Relaxed crystal structures

Th2TiO6 (P212121), relaxed in r2SCAN+U:
{"group": "P2_12_12_1", "cell": {"a": 5.344, "b": 9.241, "c": 10.16}, "sites": [["Th", "4a", 0.0203, 0.1034, 0.4587], ["Th", "4a", 0.0322, 0.2189, 0.8614], ["Ti", "4a", 0.0356, 0.4957, 0.353], ["O", "4a", 0.0813, 0.8463, 0.0237], ["O", "4a", 0.186, 0.9596, 0.2885], ["O", "4a", 0.1891, 0.642, 0.8246], ["O", "4a", 0.1933, 0.6372, 0.2394], ["O", "4a", 0.2352, 0.1142, 0.0562], ["O", "4a", 0.249, 0.5915, 0.4949]]}
